Relaxed surfaces of Ba3YBi3 (Cmce)

Miller indices refer to the conventional cell with roughly a = 22.1 Å, b = 7.7 Å, c = 14.8 Å. A slab's termination, or an adsorbate's site, needn't be the most stable one. Unless it was free, the lattice is the bulk crystal's, which may come from another functional.

A (001) slab (12 Ba, 12 Bi and 4 Y atoms), relaxed in r2SCAN+rVV10:
28
Lattice="7.7284 0 0 3.8642 11.003 0 0 0 27.6334" pbc="T T F"
Ba 6.438 0 8.009
Bi 5.63 3.524 8.367
Ba 9.112 4.047 8.399
Ba 5.248 6.956 8.399
Bi 9.495 7.479 8.367
Bi 2.129 0 8.505
Y 3.849 1.9 10.139
Y 7.713 9.103 10.139
Bi 5.611 0 11.747
Bi 2.15 3.586 11.961
Bi 6.014 7.417 11.961
Ba 6.297 3.892 12.149
Ba 10.161 7.111 12.149
Ba 1.3 0 12.395
Ba 5.164 0 15.239
Ba 2.433 3.892 15.484
Ba 6.297 7.111 15.484
Bi 6.014 3.586 15.672
Bi 9.878 7.417 15.672
Bi 1.747 0 15.886
Y 7.713 1.9 17.495
Y 3.849 9.103 17.495
Bi 5.993 0 19.128
Ba 5.248 4.047 19.234
Ba 9.112 6.956 19.234
Bi 1.766 3.524 19.267
Bi 5.63 7.479 19.267
Ba 2.574 0 19.625

A (100) slab (12 Ba, 12 Bi and 4 Y atoms), relaxed in r2SCAN+rVV10:
28
Lattice="7.7284 0 0 0 14.562 0 0 0 23.66" pbc="T T F"
Ba 1.394 2.067 8.055
Ba 5.258 5.214 8.055
Ba 2.47 9.348 8.055
Ba 6.334 12.495 8.055
Bi 5.621 1.728 8.217
Bi 1.757 5.553 8.217
Bi 5.971 9.009 8.217
Bi 2.107 12.834 8.217
Y 3.864 0 9.9
Y 0 7.281 9.9
Bi 2.13 1.609 11.83
Ba 6.421 2.191 11.83
Ba 2.557 5.09 11.83
Bi 5.994 5.672 11.83
Bi 1.735 8.89 11.83
Ba 5.171 9.472 11.83
Ba 1.307 12.371 11.83
Bi 5.599 12.953 11.83
Y 3.864 0 13.76
Y 0 7.281 13.76
Bi 5.621 1.728 15.443
Bi 1.757 5.553 15.443
Bi 5.971 9.009 15.443
Bi 2.107 12.834 15.443
Ba 1.394 2.067 15.605
Ba 5.258 5.214 15.605
Ba 2.47 9.348 15.605
Ba 6.334 12.495 15.605
